Relaxed crystal structures

CuIrF6 (P-1), relaxed in r2SCAN:
{"group": "P-1", "cell": {"a": 4.842, "b": 4.961, "c": 5.355, "alpha": 62.7, "beta": 88.91, "gamma": 61.5}, "sites": [["Cu", "1a", 0, 0, 0], ["Ir", "1f", 0.5, 0, 0.5], ["F", "2i", 0.1098, 0.1407, 0.2587], ["F", "2i", 0.2461, 0.1536, 0.7534], ["F", "2i", 0.4193, 0.4727, 0.2613]]}

CaCuF4 (I4/mcm), relaxed in r2SCAN:
{"group": "I4/mcm", "cell": {"a": 5.388, "c": 10.294}, "sites": [["Ca", "4a", 0, 0, 0.25], ["Cu", "4d", 0, 0.5, 0], ["F", "16l", 0.1788, 0.6788, 0.1278]]}

Ca3CuO2F4 (P4/mmm), relaxed in r2SCAN:
{"group": "P4/mmm", "cell": {"a": 3.839, "c": 8.614}, "sites": [["Cu", "1a", 0, 0, 0], ["O", "2f", 0, 0.5, 0], ["Ca", "2h", 0.5, 0.5, 0.1849], ["Ca", "1b", 0, 0, 0.5], ["F", "4i", 0, 0.5, 0.342]]}

KCuF3 (Pm-3m), relaxed in r2SCAN:
{"group": "Pm-3m", "cell": {"a": 4.008}, "sites": [["K", "1a", 0, 0, 0], ["Cu", "1b", 0.5, 0.5, 0.5], ["F", "3c", 0, 0.5, 0.5]]}

Sr3CuO2F4 (P4/mmm), relaxed in r2SCAN:
{"group": "P4/mmm", "cell": {"a": 3.984, "c": 9.338}, "sites": [["Cu", "1a", 0, 0, 0], ["O", "2f", 0, 0.5, 0], ["Sr", "2h", 0.5, 0.5, 0.1838], ["Sr", "1b", 0, 0, 0.5], ["F", "4i", 0, 0.5, 0.3417]]}

Rb2AgCuF6 (I4/mmm), relaxed in r2SCAN:
{"group": "I4/mmm", "cell": {"a": 6.009, "c": 8.395}, "sites": [["Rb", "4d", 0, 0.5, 0.25], ["Ag", "2a", 0, 0, 0], ["Cu", "2b", 0, 0, 0.5], ["F", "4e", 0, 0, 0.2693], ["F", "8h", 0.273, 0.273, 0]]}

AgCuF4 (P-1), relaxed in r2SCAN:
{"group": "P-1", "cell": {"a": 3.466, "b": 4.755, "c": 5.545, "alpha": 89.45, "beta": 119.55, "gamma": 91.33}, "sites": [["Cu", "1a", 0, 0, 0], ["Ag", "1g", 0, 0.5, 0.5], ["F", "2i", 0.2291, 0.2923, 0.2615], ["F", "2i", 0.2534, 0.1762, 0.7993]]}

RbKCu2F6 (I422), relaxed in r2SCAN:
{"group": "I422", "cell": {"a": 5.919, "c": 7.841}, "sites": [["K", "2a", 0, 0, 0], ["Rb", "2b", 0, 0, 0.5], ["Cu", "4d", 0, 0.5, 0.25], ["F", "4c", 0, 0.5, 0], ["F", "8j", 0.2248, 0.7248, 0.25]]}

KCuGaF6 (P4/nmm), relaxed in r2SCAN:
{"group": "P4/nmm", "origin": 1, "cell": {"a": 5.424, "c": 8.356}, "sites": [["Cu", "2a", 0, 0, 0], ["Ga", "2b", 0, 0, 0.5], ["K", "2c", 0, 0.5, 0.2355], ["F", "4d", 0.25, 0.25, 0], ["F", "4e", 0.25, 0.25, 0.5], ["F", "4f", 0, 0, 0.2804]]}

KCuGaF6 (P-421m), relaxed in r2SCAN:
{"group": "P-42_1m", "cell": {"a": 5.392, "c": 8.417}, "sites": [["Cu", "2a", 0, 0, 0], ["Ga", "2b", 0, 0, 0.5], ["K", "2c", 0, 0.5, 0.2337], ["F", "4e", 0.2498, 0.7498, 0.0001], ["F", "4e", 0.2882, 0.7882, 0.5002], ["F", "4d", 0, 0, 0.2819]]}

RbKCu2F6 (P4/nbm), relaxed in r2SCAN:
{"group": "P4/nbm", "origin": 1, "cell": {"a": 5.913, "c": 7.841}, "sites": [["K", "2a", 0, 0, 0], ["Rb", "2b", 0, 0, 0.5], ["Cu", "4h", 0, 0.5, 0.248], ["F", "2c", 0, 0.5, 0], ["F", "2d", 0, 0.5, 0.5], ["F", "8m", 0.225, 0.725, 0.244]]}

RbKCu2F6 (P4/mcc), relaxed in r2SCAN:
{"group": "P4/mcc", "cell": {"a": 5.919, "c": 7.83}, "sites": [["K", "2a", 0, 0, 0.25], ["Rb", "2c", 0.5, 0.5, 0.25], ["Cu", "4e", 0, 0.5, 0], ["F", "4f", 0, 0.5, 0.25], ["F", "8m", 0.2191, 0.7304, 0]]}
